Relaxed structures: P63/mmc Mg(0001) on R-3m NaInS2(10-14)

15 cells of Mg(0001) on 4 of NaInS2(10-14), with [7-2-50] along [4-40-1]; the film is strained by −3.0% and −3.2% in the plane and +1.5% along its normal. The learned potential PET-MAD placed the film on the substrate, for up to three pairs of terminations. DFT then relaxed up to 6 Å on each side of the interface, with the rest of the substrate held and the rest of the film rigid, and the same atoms of each slab alone.

The interface (In28Mg75Na28S56), relaxed in r2SCAN+rVV10:
187
Lattice="7.6152 7.9018 0 -7.6152 7.9018 0 0 0 44.8" pbc="T T F"
S -5.707 6.941 7.067
S -1.899 6.941 7.067
S 1.908 6.941 7.067
S 5.716 6.941 7.067
Na -3.805 4.764 7.227
Na 0.003 4.764 7.227
Na 3.811 4.764 7.227
Na 0.003 12.666 7.227
S -1.905 2.556 7.365
S 1.902 2.556 7.365
S -1.905 10.458 7.365
S 1.902 10.458 7.365
In 0.003 0.693 7.502
In -3.805 8.595 7.502
In 0.003 8.595 7.502
In 3.81 8.595 7.502
S 0 0.837 10.038
In -1.904 2.686 10.015
In 1.904 2.686 10.015
Na -5.711 6.601 9.976
Na -1.904 6.601 9.976
Na 1.904 6.601 9.976
Na 5.711 6.601 9.976
S -3.807 8.739 10.038
S 0 8.739 10.038
S 3.808 8.739 10.038
In -1.904 10.588 10.015
In 1.904 10.588 10.015
S -3.808 4.488 10.107
S 0 4.488 10.107
S 3.808 4.488 10.107
S 0 12.389 10.107
S -1.904 2.686 12.674
S 1.904 2.686 12.674
S -1.904 10.588 12.674
S 1.904 10.588 12.674
Na 0 0.563 12.773
In -3.808 4.514 12.773
In 0 4.514 12.773
In 3.808 4.514 12.773
Na -3.808 8.465 12.773
Na 0 8.465 12.773
Na 3.808 8.465 12.773
In 0 12.416 12.773
S -5.711 6.342 12.871
S -1.904 6.342 12.871
S 1.904 6.342 12.871
S 5.711 6.342 12.871
S -3.808 4.521 15.414
S 0 4.521 15.414
S 3.808 4.521 15.414
S 0 12.422 15.414
Na -1.904 2.398 15.513
Na 1.904 2.398 15.513
In -5.711 6.349 15.513
In -1.904 6.348 15.513
In 1.904 6.348 15.513
In 5.711 6.349 15.513
Na -1.904 10.299 15.513
Na 1.904 10.299 15.513
S 0 0.275 15.611
S -3.808 8.176 15.611
S 0 8.176 15.611
S 3.808 8.176 15.611
S -5.711 6.355 18.154
S -1.904 6.355 18.154
S 1.904 6.355 18.154
S 5.711 6.355 18.154
In 0 0.281 18.253
Na -3.808 4.232 18.253
Na 0 4.232 18.253
Na 3.808 4.232 18.253
In -3.808 8.183 18.253
In 0 8.183 18.253
In 3.808 8.183 18.253
Na 0 12.134 18.253
S -1.904 2.109 18.351
S 1.904 2.109 18.351
S -1.904 10.011 18.351
S 1.904 10.011 18.351
In -1.902 2.157 20.95
Na -5.723 6.095 20.929
Na -1.902 6.129 20.934
Na 1.918 6.095 20.929
Na 5.712 6.055 20.941
S 0.001 0.335 20.957
In 1.949 2.183 20.984
S -3.803 3.994 20.962
S -0.002 3.994 20.962
S 3.779 4.009 21.019
S -3.818 8.218 20.959
S 0.013 8.218 20.96
S 3.808 8.237 20.958
In 1.861 10.086 20.984
S 0.031 11.911 21.019
In -1.903 10.128 21.06
S -1.9 2.39 23.598
In -3.854 4.225 23.571
In 0.055 4.223 23.571
S -1.9 10.211 23.635
S 1.889 2.292 23.686
S 1.927 10.197 23.687
Na 0.047 0.134 23.824
Na 3.772 8.039 23.826
In 3.898 4.27 23.945
Na -3.793 8.232 23.949
Na -0.003 8.234 23.949
In -0.082 12.172 23.944
S -1.896 6.921 25.499
S -5.738 7.022 25.816
S 1.946 7.021 25.814
S 5.72 7.614 25.813
Mg -1.895 2.475 26.119
Mg 1.397 2.753 26.153
Mg -3.701 5.507 26.174
Mg -0.09 5.508 26.173
Mg 2.428 10.655 26.154
Mg -3.361 10.837 27.21
Mg -0.425 10.836 27.216
Mg -1.894 13.453 27.209
Mg -0.124 0.296 27.392
Mg 2.612 5.305 27.418
Mg 3.951 8.199 27.393
Mg 1.216 13.207 27.42
Mg -1.894 8.265 27.495
Mg -4.855 8.379 27.614
Mg 1.067 8.377 27.615
Mg -0.257 3.57 28.65
Mg 4.086 11.472 28.651
Mg -1.893 6.095 29.82
Mg 2.638 3.651 29.947
Mg -4.879 6.267 29.947
Mg 1.093 6.266 29.947
Mg 4.183 6.338 29.905
Mg 5.722 9.076 29.93
Mg -1.894 11.612 29.9
Mg 1.192 11.553 29.948
Mg -0.355 14.24 29.905
Mg -3.386 8.944 30.047
Mg -0.4 8.944 30.047
Mg -6.499 8.995 30.038
Mg 2.713 8.996 30.038
Mg -1.893 2.851 32.535
Mg 1.153 2.851 32.535
Mg -3.416 5.485 32.535
Mg -0.37 5.485 32.535
Mg 2.676 5.485 32.535
Mg -4.939 8.119 32.535
Mg -1.893 8.119 32.535
Mg 1.153 8.119 32.535
Mg 4.199 8.119 32.535
Mg 7.245 8.119 32.535
Mg -3.416 10.753 32.535
Mg -0.37 10.753 32.535
Mg 2.676 10.753 32.535
Mg -1.893 13.387 32.535
Mg 1.153 13.387 32.535
Mg -3.416 3.73 35.165
Mg -0.37 3.73 35.165
Mg 2.676 3.73 35.165
Mg -4.939 6.364 35.165
Mg -1.893 6.364 35.165
Mg 1.153 6.364 35.165
Mg 4.199 6.364 35.165
Mg -6.462 8.998 35.165
Mg -3.416 8.998 35.165
Mg -0.37 8.998 35.165
Mg 2.676 8.998 35.165
Mg 5.722 8.998 35.165
Mg -1.893 11.632 35.165
Mg 1.153 11.632 35.165
Mg -0.37 14.266 35.165
Mg -1.894 2.851 37.819
Mg 1.152 2.851 37.819
Mg -3.417 5.485 37.819
Mg -0.371 5.485 37.819
Mg 2.675 5.485 37.819
Mg -4.94 8.119 37.819
Mg -1.894 8.119 37.819
Mg 1.152 8.119 37.819
Mg 4.198 8.119 37.819
Mg 7.244 8.119 37.819
Mg -3.417 10.753 37.819
Mg -0.371 10.753 37.819
Mg 2.675 10.753 37.819
Mg -1.894 13.387 37.819
Mg 1.152 13.387 37.819

The strained slab of P63/mmc Mg(0001) alone (Mg75), relaxed in r2SCAN+rVV10:
75
Lattice="7.6152 7.9018 0 -7.6152 7.9018 0 0 0 24" pbc="T T F"
Mg -1.885 2.814 6.736
Mg 1.16 2.816 6.721
Mg -3.412 5.448 6.722
Mg 2.683 5.449 6.721
Mg -0.363 5.451 6.717
Mg -4.934 8.083 6.724
Mg -1.888 8.081 6.723
Mg 1.159 8.083 6.721
Mg 4.206 8.082 6.723
Mg 7.251 8.084 6.722
Mg -3.409 10.717 6.725
Mg -0.364 10.716 6.725
Mg 2.682 10.715 6.723
Mg -1.885 13.35 6.722
Mg 1.158 13.351 6.722
Mg -3.411 3.688 9.378
Mg -0.364 3.688 9.374
Mg 2.684 3.687 9.376
Mg -4.933 6.323 9.377
Mg -1.887 6.321 9.377
Mg 1.16 6.321 9.375
Mg 4.206 6.322 9.375
Mg -6.456 8.957 9.375
Mg -3.409 8.955 9.376
Mg -0.363 8.955 9.376
Mg 2.683 8.955 9.377
Mg 5.728 8.956 9.379
Mg -1.885 11.592 9.379
Mg 1.159 11.589 9.375
Mg -0.361 14.225 9.376
Mg -1.888 2.811 12
Mg 1.158 2.811 12
Mg -3.411 5.445 12
Mg -0.365 5.445 12
Mg 2.681 5.445 12
Mg -4.934 8.079 12
Mg -1.888 8.079 12
Mg 1.158 8.079 12
Mg 4.204 8.079 12
Mg 7.25 8.079 12
Mg -3.411 10.713 12
Mg -0.365 10.713 12
Mg 2.681 10.713 12
Mg -1.888 13.347 12
Mg 1.158 13.347 12
Mg -3.411 3.69 14.63
Mg -0.365 3.69 14.63
Mg 2.681 3.69 14.63
Mg -4.934 6.324 14.63
Mg -1.888 6.324 14.63
Mg 1.158 6.324 14.63
Mg 4.204 6.324 14.63
Mg -6.457 8.958 14.63
Mg -3.411 8.958 14.63
Mg -0.365 8.958 14.63
Mg 2.681 8.958 14.63
Mg 5.727 8.958 14.63
Mg -1.888 11.592 14.63
Mg 1.158 11.592 14.63
Mg -0.365 14.226 14.63
Mg -1.889 2.811 17.283
Mg 1.157 2.811 17.283
Mg -3.413 5.445 17.283
Mg -0.366 5.445 17.283
Mg 2.68 5.445 17.283
Mg -4.936 8.079 17.283
Mg -1.889 8.079 17.283
Mg 1.157 8.079 17.283
Mg 4.203 8.079 17.283
Mg 7.249 8.079 17.283
Mg -3.413 10.713 17.283
Mg -0.366 10.713 17.283
Mg 2.68 10.713 17.283
Mg -1.89 13.347 17.283
Mg 1.157 13.347 17.283
